Relaxed structures: Fd-3m Mg2GeO4(111) on Fd-3m MgAl2O4(111)

2 cells of Mg2GeO4(111) on 2 of MgAl2O4(111), with [1-10] along [1-10]; the film is strained by −1.9% and −1.9% in the plane and +1.1% along its normal. The learned potential PET-MAD placed the film on the substrate, for up to three pairs of terminations. DFT then relaxed up to 6 Å on each side of the interface, with the rest of the substrate held and the rest of the film rigid, and the same atoms of each slab alone.

The interface (32 Al, 16 Ge, 48 Mg and 128 O atoms), relaxed in r2SCAN+rVV10:
224
Lattice="-2.8502 4.9368 0 -8.5507 -4.9368 0 0 0 50.4" pbc="T T F"
Al -5.713 3.282 6.537
Mg -5.799 -3.348 6.916
Mg -2.748 1.707 6.991
O -4.177 -2.411 7.338
O -2.879 -0.136 7.32
O -4.407 2.514 7.326
O -7.181 -2.414 7.618
O -8.531 -0.075 7.621
O -2.866 4.926 7.646
O -9.865 -2.407 7.663
O -5.688 0.008 7.654
Al -8.509 -3.26 8.518
Al -9.927 -0.804 8.517
Al -7.168 -0.848 8.487
Al -4.369 -0.79 8.624
Al -5.72 1.55 8.626
Al -1.313 -0.759 8.651
O -2.849 -1.643 9.412
O -8.523 -1.63 9.596
O -7.317 -4.224 9.745
O -4.382 0.762 9.696
O -5.647 -1.461 9.757
O -1.308 0.702 9.752
O -6.938 0.78 9.759
O -2.896 3.453 9.752
Mg -5.743 -3.316 10.326
Mg -2.808 1.669 10.375
Al -8.542 -4.932 10.927
Al -5.72 -0.011 10.948
Mg -2.849 -1.645 11.44
Mg -8.552 -1.647 11.489
O -8.551 -3.468 12.17
O -10.129 -0.734 12.17
O -6.972 -0.734 12.17
O -4.429 -0.734 12.17
O -1.272 -0.734 12.17
O -5.7 1.469 12.17
O -5.7 -3.291 12.295
O -2.85 1.646 12.295
Al -7.126 -4.114 13.271
Al -5.7 -1.646 13.271
Al -7.126 0.823 13.271
Al -4.275 0.823 13.271
Al -1.425 0.823 13.271
Al -2.85 3.291 13.271
O -5.7 0 14.247
O 0 0 14.247
O -6.972 -2.557 14.372
O -4.429 -2.557 14.372
O -8.551 0.177 14.372
O -2.85 0.177 14.372
O -4.122 2.38 14.372
O -1.578 2.38 14.372
Mg -8.551 -1.646 15.016
Mg -2.85 -1.646 15.016
Al -5.7 -3.291 15.598
Al -2.85 1.646 15.598
Mg -5.7 0 16.18
Mg 0 0 16.18
O -6.972 -4.026 16.824
O -5.701 -1.823 16.824
O -7.279 0.911 16.824
O -4.122 0.911 16.824
O -1.578 0.911 16.824
O -2.85 3.114 16.824
O -8.551 -1.646 16.949
O -2.85 -1.646 16.949
Al -7.126 -2.468 17.925
Al -4.275 -2.468 17.925
Al -8.551 0 17.925
Al -2.85 0 17.925
Al -4.275 2.468 17.925
Al -1.425 2.468 17.925
O -5.7 -3.291 18.901
O -2.85 1.646 18.901
O -8.551 -3.114 19.026
O -9.823 -0.911 19.026
O -7.279 -0.911 19.026
O -4.122 -0.911 19.026
O -1.578 -0.911 19.026
O -5.7 1.822 19.026
Mg -5.701 -0.001 19.681
Mg -2.85 4.936 19.651
Al -8.547 -1.641 20.251
Al -2.853 -1.646 20.254
Mg -8.562 1.635 20.831
Mg -2.84 1.648 20.841
O -9.805 -2.372 21.452
O -7.268 -2.368 21.471
O -8.53 -0.175 21.487
O -2.871 -0.185 21.486
O -6.988 2.543 21.498
O -4.443 2.54 21.475
O -5.7 -0.003 21.637
O -2.851 4.928 21.574
Al -8.552 -3.313 22.551
Al -9.995 -0.822 22.58
Al -7.126 -0.836 22.589
Al -4.28 -0.831 22.594
Al -5.699 1.639 22.574
Al -4.251 4.12 22.583
O -8.546 -1.648 23.535
O -5.705 3.285 23.539
O -7.248 -4.171 23.615
O -1.301 0.762 23.617
O -2.853 3.414 23.622
O -5.698 -1.468 23.736
O -6.946 0.734 23.758
O -4.453 0.731 23.759
Mg -8.559 1.612 24.303
Mg -2.841 1.625 24.296
Mg -8.549 -4.902 24.997
Al -5.701 0.01 24.978
Mg -8.564 -1.886 25.392
Mg -5.686 3.057 25.393
O -7.004 -0.908 26.176
O -4.392 -0.912 26.179
O -10.031 -0.947 26.281
O -5.706 1.387 26.307
O -8.533 1.563 26.257
O -2.851 1.572 26.25
O -4.215 3.979 26.283
O -8.527 -3.467 26.41
Ge -5.704 -1.83 26.993
Ge -2.841 3.118 27.006
Mg -8.568 -0.032 27.386
Mg -2.825 -0.016 27.37
Ge -8.547 -3.44 28.134
Ge -5.696 1.465 28.073
O -5.711 3.16 28.598
O -5.699 -1.785 28.739
O -8.537 -1.744 28.658
O -9.948 0.678 28.728
O -7.141 0.669 28.693
O -4.249 0.664 28.685
O -1.446 0.674 28.727
O -2.847 3.142 28.76
Mg -9.958 -0.963 29.901
Mg -7.138 -0.965 29.903
Mg -4.254 -0.968 29.89
Mg -8.548 1.49 29.923
Mg -2.85 1.491 29.923
Mg -4.288 3.965 29.892
O -7.131 -2.62 31.105
O -5.691 -0.162 31.112
O -8.545 -0.145 31.115
O -2.844 -0.145 31.115
O -7.132 2.335 31.112
O -4.28 2.317 31.105
O -1.431 2.335 31.112
O -2.841 4.774 31.112
Ge -8.557 -3.444 31.729
Ge -5.707 1.493 31.729
Mg -5.702 -1.795 32.312
Mg -2.851 3.142 32.312
Ge -8.547 -0.146 32.893
Ge -2.847 -0.146 32.893
O -8.559 -3.445 33.508
O -9.972 -0.971 33.518
O -7.121 -0.986 33.51
O -4.272 -0.97 33.518
O -8.563 1.509 33.51
O -5.709 1.492 33.508
O -2.862 1.509 33.51
O -4.271 3.95 33.51
Mg -7.127 -2.618 34.711
Mg -5.701 -0.15 34.711
Mg -7.127 2.318 34.712
Mg -4.277 2.319 34.711
Mg -1.427 2.318 34.712
Mg -2.851 4.787 34.711
O -8.541 -1.808 35.911
O -5.694 -1.79 35.913
O -9.982 0.689 35.911
O -7.131 0.671 35.903
O -4.282 0.689 35.911
O -1.43 0.671 35.903
O -5.691 3.129 35.911
O -2.844 3.147 35.913
Ge -8.557 -0.153 36.528
Ge -2.857 -0.153 36.528
Mg -8.552 -3.441 37.11
Mg -5.702 1.496 37.11
Ge -5.697 -1.792 37.692
Ge -2.847 3.145 37.692
O -7.122 -2.616 38.317
O -8.559 -0.154 38.306
O -2.859 -0.154 38.306
O -5.712 -0.136 38.309
O -7.121 2.305 38.309
O -4.272 2.321 38.317
O -1.421 2.305 38.309
O -2.862 4.801 38.309
Mg -9.966 0.622 39.515
Mg -7.121 0.649 39.514
Mg -4.303 0.69 39.504
Mg -1.437 0.69 39.526
Mg -5.729 3.172 39.533
Mg -8.532 -1.808 39.57
O -8.546 1.374 40.634
O -9.964 -1.013 40.728
O -7.112 -0.967 40.7
O -4.282 -0.906 40.682
O -1.53 -0.881 40.747
O -2.888 1.502 40.657
O -8.488 -3.506 40.778
O -5.736 1.596 40.824
Ge -5.681 -1.881 41.17
Ge -2.924 3.175 41.169
Mg -3.038 0.054 42.013
Mg -8.281 -0.038 42.191
Ge -8.243 -3.544 42.556
Ge -5.763 1.696 42.631
O -5.51 -2.262 42.825
O -3.064 3.103 42.913
O -8.164 -1.901 43.144
O -2.988 -1.595 43.333
O -9.971 0.27 43.287
O -4.332 0.828 43.262
O -1.291 1.002 43.348
O -6.832 0.524 43.37
Mg -9.93 -1.71 43.652
Mg -5.373 -0.706 43.797
Mg -4.233 4.137 43.889

The strained slab of Fd-3m Mg2GeO4(111) alone (16 Ge, 32 Mg and 64 O atoms), relaxed in r2SCAN+rVV10:
112
Lattice="-2.8502 4.9368 0 -8.5507 -4.9368 0 0 0 32" pbc="T T F"
Mg -8.733 -1.73 6.831
Mg -6.809 1.744 6.925
Mg -0.781 0.249 7.094
O -4.29 -1.305 7.327
O -5.818 -3.309 7.437
O -10.336 -0.912 7.385
O -7.233 -0.738 7.36
O -2.486 1.287 7.409
O -4.38 3.557 7.554
O -8.405 -3.26 7.8
O -5.378 1.092 7.88
Ge -5.845 -1.631 8.071
Ge -2.921 2.807 8.159
Mg -3.08 -0.331 8.514
Mg -8.648 0.124 8.694
Ge -8.543 -3.351 9.548
Ge -5.63 1.436 9.537
O -5.769 -1.713 9.876
O -2.826 3.053 9.931
O -8.579 -1.649 9.961
O -1.397 0.64 9.968
O -7.178 0.714 10.019
O -5.711 3.134 10.005
O -4.169 0.608 10.075
O -9.965 0.713 10.056
Mg -4.275 3.944 11.145
Mg -9.984 -0.95 11.19
Mg -4.255 -0.987 11.197
Mg -7.137 -0.929 11.179
Mg -8.549 1.528 11.208
Mg -2.811 1.461 11.2
O -7.129 -2.618 12.393
O -5.689 -0.16 12.401
O -8.543 -0.143 12.404
O -2.842 -0.143 12.404
O -7.13 2.337 12.401
O -4.279 2.319 12.393
O -1.429 2.337 12.401
O -2.839 4.776 12.401
Ge -8.555 -3.442 13.018
Ge -5.705 1.495 13.018
Mg -5.7 -1.793 13.601
Mg -2.85 3.143 13.601
Ge -8.545 -0.144 14.182
Ge -2.845 -0.144 14.182
O -8.557 -3.443 14.796
O -9.971 -0.968 14.807
O -7.119 -0.984 14.799
O -4.27 -0.968 14.807
O -8.561 1.511 14.799
O -5.707 1.494 14.796
O -2.86 1.511 14.799
O -4.269 3.952 14.799
Mg -7.125 -2.616 16
Mg -5.699 -0.148 16
Mg -7.125 2.32 16
Mg -4.275 2.321 16
Mg -1.425 2.32 16
Mg -2.849 4.789 16
O -8.539 -1.806 17.2
O -5.692 -1.788 17.202
O -9.98 0.691 17.2
O -7.129 0.673 17.192
O -4.28 0.691 17.2
O -1.428 0.673 17.192
O -5.689 3.131 17.2
O -2.842 3.148 17.202
Ge -8.555 -0.151 17.817
Ge -2.855 -0.151 17.817
Mg -8.55 -3.439 18.399
Mg -5.7 1.498 18.399
Ge -5.695 -1.79 18.981
Ge -2.845 3.147 18.981
O -7.12 -2.614 19.606
O -8.557 -0.152 19.595
O -2.857 -0.152 19.595
O -5.71 -0.134 19.597
O -7.119 2.307 19.598
O -4.27 2.323 19.606
O -1.419 2.307 19.598
O -2.86 4.803 19.597
Mg -9.964 0.624 20.804
Mg -7.12 0.651 20.803
Mg -4.301 0.692 20.793
Mg -1.435 0.692 20.814
Mg -5.727 3.174 20.822
Mg -8.53 -1.806 20.858
O -8.544 1.377 21.922
O -2.886 1.504 21.946
O -9.962 -1.011 22.017
O -7.11 -0.965 21.989
O -4.28 -0.904 21.971
O -1.528 -0.879 22.036
O -8.486 -3.504 22.067
O -5.734 1.598 22.113
Ge -5.679 -1.879 22.459
Ge -2.922 3.177 22.458
Mg -3.036 0.056 23.301
Mg -8.28 -0.036 23.48
Ge -8.241 -3.542 23.844
Ge -5.761 1.698 23.92
O -5.508 -2.26 24.114
O -3.062 3.105 24.202
O -8.162 -1.899 24.432
O -2.986 -1.593 24.622
O -9.969 0.272 24.576
O -4.33 0.83 24.551
O -1.289 1.004 24.637
O -6.83 0.526 24.659
Mg -9.928 -1.708 24.941
Mg -5.371 -0.704 25.086
Mg -1.381 -0.797 25.178
